Relaxed crystal structures

Zr5TiN2 (P-6m2), relaxed in r2SCAN:
{"group": "P-6m2", "cell": {"a": 3.227, "c": 15.533}, "sites": [["Zr", "1a", 0, 0, 0], ["Zr", "2g", 0, 0, 0.3412], ["Zr", "2h", "1/3", "2/3", 0.1728], ["Ti", "1d", "1/3", "2/3", 0.5], ["N", "2i", "2/3", "1/3", 0.2566]]}

Zr5TiN2 (Pmmm), relaxed in r2SCAN:
{"group": "Pmmm", "cell": {"a": 4.756, "b": 18.279, "c": 3.21}, "sites": [["N", "1a", 0, 0, 0], ["Zr", "1b", 0.5, 0, 0], ["Ti", "2n", 0, 0.0733, 0.5], ["Zr", "2p", 0.5, 0.1621, 0.5], ["N", "2o", 0.5, 0.2437, 0], ["Zr", "2m", 0, 0.2426, 0], ["Zr", "2p", 0.5, 0.3258, 0.5], ["Zr", "2n", 0, 0.4179, 0.5], ["N", "1e", 0, 0.5, 0], ["Zr", "1f", 0.5, 0.5, 0]]}

Zr5TiN2 (C2), relaxed in r2SCAN:
{"group": "C2", "cell": {"a": 9.514, "b": 5.681, "c": 5.201, "beta": 88}, "sites": [["Ti", "2a", 0, 0.335, 0], ["Zr", "2b", 0, 0.605, 0.5], ["Zr", "4c", 0.1735, 0.7955, -0.0055], ["Zr", "4c", 0.1693, 0.1363, 0.507], ["N", "4c", 0.3339, 0.9633, 0.2422]]}

Zr5TiN2 (Pmma), relaxed in r2SCAN:
{"group": "Pmma", "cell": {"a": 4.756, "b": 3.205, "c": 18.256}, "sites": [["Ti", "2f", 0.25, 0.5, 0.0419], ["N", "2e", 0.25, 0, 0.1134], ["Zr", "2e", 0.75, 0, 0.1122], ["Zr", "2f", 0.25, 0.5, 0.197], ["Zr", "2f", 0.75, 0.5, 0.2893], ["N", "2e", 0.75, 0, 0.3715], ["Zr", "2e", 0.25, 0, 0.3713], ["Zr", "2f", 0.75, 0.5, 0.4536]]}

Zr5TiN2 (Cmcm), relaxed in r2SCAN:
{"group": "Cmcm", "cell": {"a": 3.206, "b": 37.022, "c": 4.706}, "sites": [["Ti", "4c", 0, 0.0208, 0.25], ["N", "4c", 0, 0.5561, 0.25], ["Zr", "4c", 0, 0.4445, 0.25], ["Zr", "4c", 0, 0.0974, 0.25], ["Zr", "4c", 0, 0.8555, 0.25], ["N", "4c", 0, 0.3158, 0.25], ["Zr", "4c", 0, 0.6835, 0.25], ["Zr", "4c", 0, 0.7736, 0.25]]}

Zr5TiN2 (Pmma), relaxed in r2SCAN:
{"group": "Pmma", "cell": {"a": 4.77, "b": 6.411, "c": 9.114}, "sites": [["Ti", "2e", 0.25, 0, 0.0907], ["Zr", "2f", 0.25, 0.5, 0.0861], ["N", "4k", 0.25, 0.2418, 0.2416], ["Zr", "4k", 0.75, 0.2468, 0.2417], ["Zr", "2e", 0.25, 0, 0.4088], ["Zr", "2f", 0.25, 0.5, 0.4078]]}

Zr5TiN2 (P2/m), relaxed in r2SCAN:
{"group": "P2/m", "cell": {"a": 5.204, "b": 3.218, "c": 16.71, "beta": 90.47}, "sites": [["N", "2m", -0.0093, 0, 0.3293], ["N", "2n", 0.4784, 0.5, 0.1586], ["Ti", "2m", 0.2761, 0, 0.1113], ["Zr", "2m", 0.256, 0, 0.4389], ["Zr", "2m", 0.2739, 0, 0.7804], ["Zr", "2n", 0.7533, 0.5, 0.3848], ["Zr", "2n", 0.7718, 0.5, 0.0589], ["Zr", "2n", 0.7729, 0.5, 0.7295]]}

Zr3N (Cmmm), relaxed in r2SCAN:
{"group": "Cmmm", "cell": {"a": 4.803, "b": 9.312, "c": 3.252}, "sites": [["Zr", "2a", 0, 0, 0], ["Zr", "4j", 0, 0.3403, 0.5], ["N", "2b", 0.5, 0, 0]]}

Zr5TiN2 (Pmma), relaxed in r2SCAN:
{"group": "Pmma", "cell": {"a": 4.762, "b": 3.207, "c": 91.258}, "sites": [["Ti", "2f", 0.25, 0.5, 0.0084], ["N", "2e", 0.25, 0, 0.0229], ["Zr", "2e", 0.75, 0, 0.0229], ["Ti", "2f", 0.25, 0.5, 0.0375], ["Ti", "2f", 0.75, 0.5, 0.0542], ["N", "2e", 0.75, 0, 0.0687], ["Zr", "2e", 0.25, 0, 0.0687], ["Ti", "2f", 0.75, 0.5, 0.0833], ["Ti", "2f", 0.25, 0.5, 0.1001], ["N", "2e", 0.25, 0, 0.1144], ["Zr", "2e", 0.75, 0, 0.1141], ["Zr", "2f", 0.25, 0.5, 0.1311], ["Zr", "2f", 0.75, 0.5, 0.1496], ["N", "2e", 0.75, 0, 0.166], ["Zr", "2e", 0.25, 0, 0.1659], ["Zr", "2f", 0.75, 0.5, 0.1824], ["Zr", "2f", 0.25, 0.5, 0.2009], ["N", "2e", 0.25, 0, 0.2174], ["Zr", "2e", 0.75, 0, 0.2174], ["Zr", "2f", 0.25, 0.5, 0.2338], ["Zr", "2f", 0.75, 0.5, 0.2523], ["N", "2e", 0.75, 0, 0.2688], ["Zr", "2e", 0.25, 0, 0.2688], ["Zr", "2f", 0.75, 0.5, 0.2852], ["Zr", "2f", 0.25, 0.5, 0.3037], ["N", "2e", 0.25, 0, 0.3201], ["Zr", "2e", 0.75, 0, 0.3201], ["Zr", "2f", 0.25, 0.5, 0.3366], ["Zr", "2f", 0.75, 0.5, 0.3551], ["N", "2e", 0.75, 0, 0.3715], ["Zr", "2e", 0.25, 0, 0.3715], ["Zr", "2f", 0.75, 0.5, 0.388], ["Zr", "2f", 0.25, 0.5, 0.4065], ["N", "2e", 0.25, 0, 0.4229], ["Zr", "2e", 0.75, 0, 0.4229], ["Zr", "2f", 0.25, 0.5, 0.4393], ["Zr", "2f", 0.75, 0.5, 0.4579], ["N", "2e", 0.75, 0, 0.4743], ["Zr", "2e", 0.25, 0, 0.4743], ["Zr", "2f", 0.75, 0.5, 0.4907]]}

Zr5TiN2 (Pmma), no spin, relaxed in r2SCAN:
{"group": "Pmma", "cell": {"a": 4.756, "b": 3.205, "c": 18.255}, "sites": [["Zr", "2e", 0.25, 0, 0.0463], ["Zr", "2e", 0.25, 0, 0.2107], ["Zr", "2e", 0.25, 0, 0.697], ["Zr", "2f", 0.25, 0.5, 0.3877], ["Zr", "2f", 0.25, 0.5, 0.8713], ["Ti", "2e", 0.25, 0, 0.5419], ["N", "2f", 0.25, 0.5, 0.1285], ["N", "2f", 0.25, 0.5, 0.6134]]}

Zr5TiN2 (Pmma), relaxed in r2SCAN:
{"group": "Pmma", "cell": {"a": 8.512, "b": 3.201, "c": 20.488}, "sites": [["N", "4i", 0.0031, 0, 0.1146], ["N", "4i", 0, 0, 0.372], ["Ti", "4j", 0.077, 0.5, 0.0591], ["Zr", "4j", 0.0797, 0.5, 0.3064], ["Zr", "4j", 0.0799, 0.5, 0.5622], ["Zr", "4j", 0.0799, 0.5, 0.8184], ["Zr", "2e", 0.25, 0, 0.1665], ["Zr", "2e", 0.25, 0, 0.4231], ["Zr", "2e", 0.25, 0, 0.679], ["Zr", "2e", 0.25, 0, 0.9366]]}

Zr5TiN2 (Pmn21), relaxed in r2SCAN:
{"group": "Pmn2_1", "cell": {"a": 3.253, "b": 32.418, "c": 5.256}, "sites": [["Zr", "2a", 0, 0.0067, 0], ["Zr", "2a", 0, 0.08, 0.4041], ["Zr", "2a", 0, 0.2538, 0.3268], ["Zr", "2a", 0, 0.3136, 0.7954], ["Zr", "2a", 0, 0.4279, 0.3153], ["Zr", "2a", 0, 0.4865, 0.8119], ["Zr", "2a", 0, 0.5982, 0.3242], ["Zr", "2a", 0, 0.6603, 0.7938], ["Zr", "2a", 0, 0.7705, 0.3266], ["Zr", "2a", 0, 0.8329, 0.782], ["Ti", "2a", 0, 0.1498, 0.7813], ["Ti", "2a", 0, 0.9184, 0.3999], ["N", "2a", 0, 0.1974, 0.0554], ["N", "2a", 0, 0.7156, 0.0588], ["N", "2a", 0, 0.8801, 0.0946], ["N", "2a", 0, 0.9575, 0.7019]]}
